Relaxed crystal structures

Ti3RhN (Cmcm), relaxed in r2SCAN:
{"group": "Cmcm", "cell": {"a": 2.98, "b": 10.955, "c": 8.192}, "sites": [["Ti", "4c", 0, 0.0487, 0.25], ["Ti", "8f", 0, 0.3745, 0.0543], ["Rh", "4c", 0, 0.7445, 0.25], ["N", "4a", 0, 0, 0]]}
